Relaxed surfaces of N9Nb2Ti7 (R-3m)

Miller indices refer to the conventional cell with roughly a = 3.0 Å, c = 68.5 Å. A slab's termination, or an adsorbate's site, needn't be the most stable one. Unless it was free, the lattice is the bulk crystal's, which may come from another functional.

A (0 1 -1 17) slab (45 N, 10 Nb and 35 Ti atoms), relaxed in r2SCAN with the first 29 atoms held:
90
Lattice="2.9898 0 0 1.4949 26.9865 0 0 0 24.9662" pbc="T T F"
Ti 2.99 11.382 10.65
N 1.495 12.882 10.593
N 1.495 9.882 10.706
N 1.495 6.901 10.832
Ti 2.99 8.395 10.772
N 1.495 3.891 10.939
Ti 2.99 5.389 10.881
Ti 2.99 2.444 11.03
Nb 1.495 26.284 11.048
N 1.495 0.898 11.057
N 1.495 24.171 11.736
Ti 1.495 18.912 12.442
N 2.99 20.457 12.415
Nb 1.495 22.058 12.424
N 2.99 17.465 12.534
N 2.99 14.455 12.64
Ti 1.495 15.966 12.591
Ti 1.495 12.96 12.701
Ti 1.495 9.974 12.823
N 2.99 11.474 12.766
Ti 1.495 6.988 12.945
N 2.99 8.474 12.879
N 2.99 5.493 13.005
N 2.99 2.483 13.112
Ti 1.495 3.982 13.054
Ti 1.495 1.036 13.203
Nb 2.99 24.876 13.221
N 1.495 26.477 13.23
N 2.99 22.763 13.909
N 1.495 26.817 7.649
N 2.99 23.295 8.027
N 2.99 20.304 8.118
N 2.99 17.274 8.236
Ti 1.495 21.781 8.228
Nb 1.495 24.888 8.196
N 2.99 14.291 8.363
Ti 1.495 18.777 8.352
N 2.99 11.296 8.486
Ti 1.495 15.783 8.471
N 2.99 8.306 8.603
Ti 1.495 12.806 8.592
N 2.99 5.315 8.715
Ti 1.495 9.803 8.71
Nb 1.495 0.681 8.811
Ti 1.495 6.823 8.83
N 2.99 2.346 8.866
Ti 1.495 3.844 8.943
N 2.99 25.553 9.626
N 1.495 21.859 10.217
Ti 2.99 20.295 10.275
Nb 2.99 23.455 10.269
Ti 2.99 17.393 10.398
N 1.495 18.862 10.368
Ti 2.99 14.362 10.534
N 1.495 15.872 10.462
N 1.495 19.06 14.573
Nb 2.99 20.667 14.59
N 1.495 16.061 14.711
Ti 2.99 17.532 14.684
N 1.495 13.052 14.819
Ti 2.99 14.553 14.76
N 1.495 10.058 14.942
Ti 2.99 11.564 14.883
Ti 2.99 8.547 15
Ti 2.99 5.596 15.117
N 1.495 7.068 15.051
Ti 2.99 2.546 15.241
N 1.495 4.076 15.191
N 1.495 1.079 15.285
Nb 1.495 23.458 15.38
N 2.99 25.059 15.437
Ti 1.495 26.632 15.366
N 1.495 21.328 16.053
Ti 1.495 16.127 16.725
Nb 1.495 19.187 16.69
Ti 1.495 13.111 16.82
Ti 1.495 10.145 16.937
N 2.99 14.632 16.923
N 2.99 17.603 16.887
Ti 1.495 7.14 17.058
N 2.99 11.64 17.052
Ti 1.495 4.159 17.178
N 2.99 8.651 17.16
Ti 1.495 1.168 17.296
N 2.99 5.651 17.285
N 2.99 2.666 17.409
Nb 2.99 22.079 17.432
Ti 2.99 25.133 17.423
N 1.495 26.623 17.518
N 1.495 23.641 17.619

A (0 1 -1 20) slab (45 N, 10 Nb and 35 Ti atoms), relaxed in r2SCAN:
90
Lattice="2.9898 0 0 0 28.4773 0 0 0 24.0671" pbc="T T F"
N 1.495 10.283 7.433
Nb 0 8.701 7.645
N 1.495 13.248 7.629
Ti 0 11.721 7.711
N 1.495 16.244 7.7
Ti 0 14.759 7.827
N 1.495 19.247 7.805
Ti 0 17.737 7.923
N 1.495 22.254 7.895
N 0 6.537 8.026
Ti 0 20.746 8.014
N 1.495 25.256 7.968
Ti 0 23.746 8.104
N 1.495 28.319 8.078
N 1.495 2.85 8.23
Ti 0 26.748 8.186
Ti 0 1.321 8.298
Nb 0 4.448 8.51
Nb 1.495 7.027 9.502
Ti 1.495 10.167 9.632
N 0 8.648 9.7
N 0 11.658 9.723
Ti 1.495 13.181 9.783
N 0 14.675 9.826
Ti 1.495 16.163 9.869
N 0 17.675 9.919
N 1.495 4.934 10.032
Ti 1.495 19.188 9.965
N 0 20.677 10.014
Ti 1.495 22.16 10.064
N 0 23.685 10.094
Ti 1.495 25.215 10.127
N 0 26.685 10.199
Ti 1.495 28.126 10.218
N 0 1.225 10.278
Nb 1.495 2.81 10.474
Nb 0 5.517 11.576
N 1.495 7.09 11.719
Ti 0 8.639 11.787
N 1.495 10.098 11.792
Ti 0 11.592 11.855
N 1.495 13.093 11.89
Ti 0 14.601 11.943
N 0 3.366 12.034
N 1.495 16.102 11.99
Ti 0 17.605 12.034
N 1.495 19.107 12.077
Ti 0 20.609 12.124
N 1.495 22.116 12.178
Ti 0 23.618 12.212
N 1.495 25.111 12.275
Ti 0 26.571 12.28
N 1.495 28.12 12.348
Nb 0 1.216 12.491
Nb 1.495 3.922 13.593
N 0 5.508 13.789
Ti 1.495 7.084 13.849
N 0 8.524 13.868
Ti 1.495 9.995 13.94
N 1.495 1.799 14.035
N 0 11.525 13.973
Ti 1.495 13.05 14.003
N 0 14.533 14.053
Ti 1.495 16.022 14.102
N 0 17.535 14.148
Ti 1.495 19.047 14.199
N 0 20.535 14.241
Ti 1.495 22.029 14.284
N 0 23.551 14.344
Ti 1.495 25.042 14.435
N 0 26.562 14.367
Nb 1.495 28.182 14.565
Nb 0 2.284 15.557
N 1.495 3.883 15.837
Ti 0 5.412 15.769
Ti 0 8.462 15.881
N 0 0.195 16.041
N 1.495 6.891 15.989
Ti 0 11.464 15.963
N 1.495 9.954 16.099
Ti 0 14.464 16.053
Ti 0 17.473 16.144
N 1.495 12.956 16.172
Ti 0 20.45 16.24
N 1.495 15.963 16.262
N 1.495 18.965 16.367
N 1.495 21.962 16.438
Ti 0 23.489 16.356
Nb 0 26.508 16.422
N 1.495 24.927 16.634

A (0 1 -1 11) slab (45 N, 10 Nb and 35 Ti atoms), relaxed in r2SCAN with the first 46 atoms held:
90
Lattice="2.9898 0 0 1.4949 24.5587 0 0 0 29.1186" pbc="T T F"
Ti 1.495 9.692 11.66
Ti 1.495 23.605 11.877
N 2.99 8.24 11.987
Nb 2.99 17.597 12.166
N 2.99 22.088 12.177
Ti 1.495 6.774 12.309
N 1.495 16.019 12.44
Nb 1.495 20.511 12.452
N 2.99 5.308 12.63
Ti 2.99 14.503 12.741
Ti 1.495 3.857 12.957
N 1.495 13.095 13.086
N 2.99 2.396 13.281
Ti 2.99 11.63 13.408
N 1.495 18.553 13.503
Ti 1.495 0.918 13.597
N 1.495 10.151 13.724
N 1.495 24.012 13.919
Ti 2.99 8.691 14.048
Ti 2.99 22.604 14.265
N 1.495 7.24 14.375
Nb 1.495 16.596 14.554
N 1.495 21.087 14.565
Ti 2.99 5.773 14.697
N 2.99 15.018 14.828
Nb 2.99 19.51 14.839
N 1.495 4.307 15.018
Ti 1.495 13.502 15.129
Ti 2.99 2.856 15.345
N 2.99 12.094 15.474
N 1.495 1.395 15.669
Ti 1.495 10.629 15.796
N 2.99 17.552 15.891
Ti 1.495 24.475 15.985
N 2.99 9.15 16.112
N 2.99 23.011 16.307
Ti 1.495 7.69 16.436
Ti 1.495 21.603 16.653
N 2.99 6.239 16.763
Nb 2.99 15.595 16.942
N 2.99 20.086 16.953
Ti 1.495 4.772 17.085
N 1.495 14.017 17.216
Nb 1.495 18.509 17.227
N 2.99 3.306 17.406
Ti 2.99 12.501 17.516
Nb 2.99 19.508 7.584
N 1.495 17.98 7.673
Ti 2.99 16.512 8.108
N 1.495 15.064 8.242
Ti 2.99 13.626 8.746
N 1.495 20.556 8.717
N 1.495 12.131 8.899
Ti 2.99 10.71 9.385
N 1.495 9.223 9.542
Nb 1.495 18.57 9.824
Ti 2.99 7.806 10.032
N 2.99 16.997 10.042
Nb 2.99 21.4 10.111
N 1.495 6.302 10.195
Ti 1.495 15.481 10.37
Ti 2.99 4.876 10.678
N 2.99 14.073 10.707
N 1.495 3.388 10.842
Ti 1.495 12.628 11.014
N 2.99 19.555 11.121
Ti 2.99 1.959 11.326
N 2.99 11.153 11.331
N 1.495 0.464 11.485
Ti 1.495 1.877 17.717
N 1.495 11.103 17.951
N 2.99 0.407 18.063
Ti 2.99 9.587 18.071
N 1.495 16.583 18.282
Ti 2.99 23.479 18.367
N 1.495 8.164 18.554
Ti 2.99 6.673 18.715
N 1.495 22.037 18.69
Ti 2.99 20.63 19.005
N 1.495 5.251 19.201
N 1.495 19.127 19.29
Ti 2.99 3.75 19.361
Nb 2.99 17.585 19.529
N 1.495 2.329 19.843
Ti 2.99 0.839 20
N 2.99 23.985 20.491
Ti 1.495 22.488 20.636
N 2.99 21.078 21.075
Ti 1.495 19.445 21.263
N 2.99 18.253 21.486

A (01-18) slab (45 N, 10 Nb and 35 Ti atoms), relaxed in r2SCAN:
90
Lattice="2.9898 0 0 0 23.6785 0 0 0 31.2426" pbc="T T F"
N 0 14.815 7.707
Ti 1.495 13.647 8.06
N 0 12.067 8.416
Ti 1.495 10.723 9.009
N 0 9.267 9.301
Nb 0 15.68 9.567
Ti 1.495 7.926 9.934
N 1.495 14.181 9.989
N 0 6.47 10.217
Ti 0 12.731 10.442
N 1.495 16.851 10.624
Ti 1.495 5.117 10.815
N 1.495 11.364 10.901
N 0 3.649 11.093
Ti 0 9.976 11.374
Ti 1.495 2.282 11.694
N 1.495 8.541 11.823
Nb 0 17.847 11.891
N 0 0.828 11.97
Nb 1.495 15.004 11.995
Ti 0 7.118 12.302
N 0 13.464 12.433
Ti 1.495 23.138 12.568
N 1.495 5.725 12.735
N 0 21.657 12.829
Ti 1.495 11.988 12.877
N 0 16.126 13.148
Ti 0 4.312 13.162
Ti 1.495 20.316 13.302
N 0 10.642 13.421
N 1.495 2.885 13.605
Ti 1.495 9.21 13.821
N 0 18.783 13.803
Ti 0 1.47 14.044
N 0 7.803 14.304
Nb 1.495 17.236 14.34
Nb 0 14.266 14.448
N 1.495 0.044 14.481
Ti 1.495 6.382 14.754
N 1.495 12.718 14.894
Ti 0 22.28 14.928
N 0 4.958 15.184
N 1.495 20.847 15.339
Ti 0 11.278 15.464
Ti 1.495 3.534 15.621
N 1.495 15.373 15.621
Ti 0 19.469 15.779
N 1.495 9.9 15.903
N 0 2.11 16.059
Ti 0 8.467 16.315
N 1.495 18.029 16.349
Ti 1.495 0.687 16.489
N 1.495 7.024 16.761
Nb 0 16.481 16.794
Nb 1.495 13.511 16.902
N 0 22.944 16.939
Ti 0 5.599 17.199
N 0 11.964 17.439
Ti 1.495 21.537 17.421
N 1.495 4.183 17.637
N 0 20.105 17.822
Ti 1.495 10.431 17.94
Ti 0 2.756 18.08
N 0 14.621 18.094
N 0 9.09 18.413
Ti 1.495 18.759 18.366
N 1.495 1.344 18.508
Ti 1.495 7.609 18.675
N 0 17.282 18.809
Ti 0 23.629 18.941
Nb 1.495 15.743 19.247
N 0 6.241 19.273
Nb 0 12.9 19.352
N 1.495 22.206 19.419
Ti 1.495 4.786 19.548
Ti 0 20.771 19.868
N 0 3.419 20.149
N 1.495 19.383 20.342
Ti 1.495 1.951 20.427
N 1.495 13.896 20.619
Ti 0 18.016 20.801
N 0 0.598 21.026
N 1.495 16.566 21.254
Ti 1.495 22.821 21.309
Nb 0 15.067 21.675
N 0 21.48 21.941
Ti 1.495 20.024 22.234
N 0 18.68 22.827
Ti 1.495 17.1 23.182
N 0 15.932 23.536

A (0 1 -1 17) slab (90 N, 20 Nb and 70 Ti atoms), relaxed in r2SCAN:
180
Lattice="5.9795 0 0 1.4949 26.9865 0 0 0 25.6455" pbc="T T F"
N 1.495 26.901 7.646
N 2.965 23.279 8.032
N 6.005 23.279 8.031
N 2.991 20.295 8.121
N 5.978 20.294 8.12
Nb 1.494 24.92 8.146
Ti 1.495 21.786 8.221
Ti 4.485 21.758 8.234
N 2.989 17.274 8.25
N 5.981 17.273 8.252
Nb 4.485 24.771 8.258
N 2.99 14.297 8.372
N 5.98 14.297 8.373
Ti 1.495 18.776 8.359
Ti 4.485 18.776 8.361
N 2.99 11.303 8.49
N 5.979 11.303 8.491
Ti 1.495 15.785 8.483
Ti 4.485 15.785 8.484
N 2.99 8.312 8.592
N 5.979 8.314 8.596
Ti 1.496 12.813 8.599
Ti 4.484 12.813 8.599
N 2.989 5.313 8.696
N 5.98 5.322 8.703
Ti 1.496 9.808 8.71
Ti 4.484 9.807 8.71
N 2.99 2.293 8.78
N 5.98 2.395 8.819
Ti 1.496 6.836 8.818
Ti 4.484 6.836 8.817
Nb 1.457 0.694 8.863
Nb 4.523 0.694 8.862
Ti 1.493 3.842 8.912
Ti 4.486 3.841 8.912
N 2.982 25.573 9.606
N 5.987 25.572 9.605
N 1.495 21.869 10.215
N 4.486 21.867 10.217
Ti 2.989 20.296 10.28
Ti 5.98 20.296 10.281
Nb 2.98 23.468 10.271
Nb 5.99 23.468 10.27
Ti 2.99 17.397 10.417
Ti 5.98 17.395 10.417
N 1.495 18.862 10.37
N 4.485 18.864 10.371
Ti 2.99 14.361 10.542
Ti 5.98 14.362 10.545
N 1.496 15.873 10.476
N 4.484 15.873 10.477
N 1.495 12.882 10.604
N 4.485 12.882 10.605
N 1.494 9.892 10.708
N 4.485 9.892 10.708
Ti 2.99 11.396 10.652
Ti 5.98 11.395 10.651
N 1.494 6.896 10.814
N 4.486 6.896 10.814
Ti 2.99 8.398 10.763
Ti 5.979 8.393 10.763
Ti 2.99 2.429 10.949
N 1.493 3.884 10.918
N 4.486 3.884 10.918
Ti 2.99 5.391 10.869
Ti 5.979 5.375 10.867
N 4.482 0.895 11.05
Ti 5.979 2.405 10.953
Nb 4.485 26.294 11.043
N 1.497 0.894 11.05
Nb 1.494 26.273 11.059
N 1.496 24.174 11.747
N 4.483 24.173 11.758
Ti 1.495 18.918 12.44
Ti 4.485 18.916 12.443
N 2.989 20.466 12.408
N 5.981 20.469 12.414
Nb 1.492 22.049 12.432
Nb 4.488 22.053 12.431
Ti 1.494 15.964 12.613
Ti 4.486 15.963 12.614
N 2.99 17.465 12.555
N 5.98 17.47 12.558
Ti 1.494 12.971 12.712
Ti 4.486 12.971 12.713
N 2.99 14.466 12.659
N 5.98 14.468 12.66
Ti 1.495 9.974 12.823
Ti 4.485 9.974 12.823
N 2.99 11.474 12.768
N 5.98 11.474 12.768
Ti 1.496 6.977 12.933
Ti 4.483 6.977 12.933
N 2.99 8.474 12.877
N 5.98 8.474 12.878
Ti 1.496 3.984 13.033
Ti 4.483 3.985 13.031
N 2.99 5.48 12.985
N 5.98 5.482 12.987
N 2.989 2.478 13.087
N 5.979 2.483 13.091
Ti 1.495 1.03 13.205
Ti 4.484 1.032 13.202
Nb 2.993 24.885 13.213
Nb 5.976 24.881 13.214
N 1.495 26.468 13.237
N 4.484 26.466 13.232
N 2.989 22.76 13.898
N 5.981 22.761 13.887
N 1.492 19.053 14.595
N 4.488 19.053 14.596
Nb 5.979 20.641 14.603
Nb 2.991 20.661 14.587
N 1.496 16.064 14.727
N 4.484 16.064 14.727
Ti 2.99 17.543 14.692
Ti 5.979 17.519 14.696
N 1.496 13.052 14.831
N 4.484 13.052 14.831
Ti 2.99 14.573 14.779
Ti 5.979 14.557 14.777
N 1.495 10.056 14.938
N 4.484 10.056 14.938
Ti 2.99 11.555 14.882
Ti 5.979 11.55 14.883
N 1.495 7.066 15.041
N 4.485 7.066 15.041
Ti 2.99 8.553 14.995
Ti 5.98 8.552 14.993
Ti 2.989 5.586 15.1
Ti 5.98 5.587 15.103
Ti 2.989 2.553 15.228
Ti 5.979 2.551 15.228
N 1.494 4.075 15.169
N 4.485 4.074 15.169
N 1.494 1.086 15.275
N 4.484 1.084 15.275
Nb 1.505 23.466 15.375
Nb 4.474 23.466 15.376
N 2.99 25.065 15.431
N 5.979 25.067 15.429
Ti 1.495 26.638 15.366
Ti 4.484 26.639 15.364
N 1.503 21.361 16.04
N 4.477 21.362 16.04
Ti 1.497 16.106 16.733
Ti 4.483 16.107 16.733
Ti 1.494 13.112 16.828
Ti 4.485 13.112 16.828
N 2.99 17.553 16.826
Nb 1.532 19.254 16.783
Nb 4.447 19.254 16.784
Ti 1.494 10.14 16.936
Ti 4.486 10.141 16.936
N 2.99 14.625 16.943
N 5.98 14.635 16.949
N 5.98 17.655 16.866
Ti 1.494 7.135 17.047
Ti 4.485 7.135 17.046
N 2.99 11.634 17.05
N 5.98 11.635 17.053
Ti 1.495 4.163 17.162
Ti 4.484 4.163 17.162
N 2.99 8.645 17.155
N 5.979 8.645 17.155
Ti 1.495 1.171 17.286
Ti 4.484 1.172 17.284
N 2.99 5.651 17.272
N 5.979 5.651 17.273
N 2.989 2.675 17.394
N 5.98 2.674 17.395
Nb 5.979 22.164 17.387
Ti 2.99 25.149 17.425
Ti 5.98 25.176 17.412
Nb 2.99 22.014 17.499
N 1.493 26.64 17.525
N 4.486 26.64 17.525
N 1.52 23.655 17.613
N 4.46 23.655 17.614
N 2.989 20.034 17.999
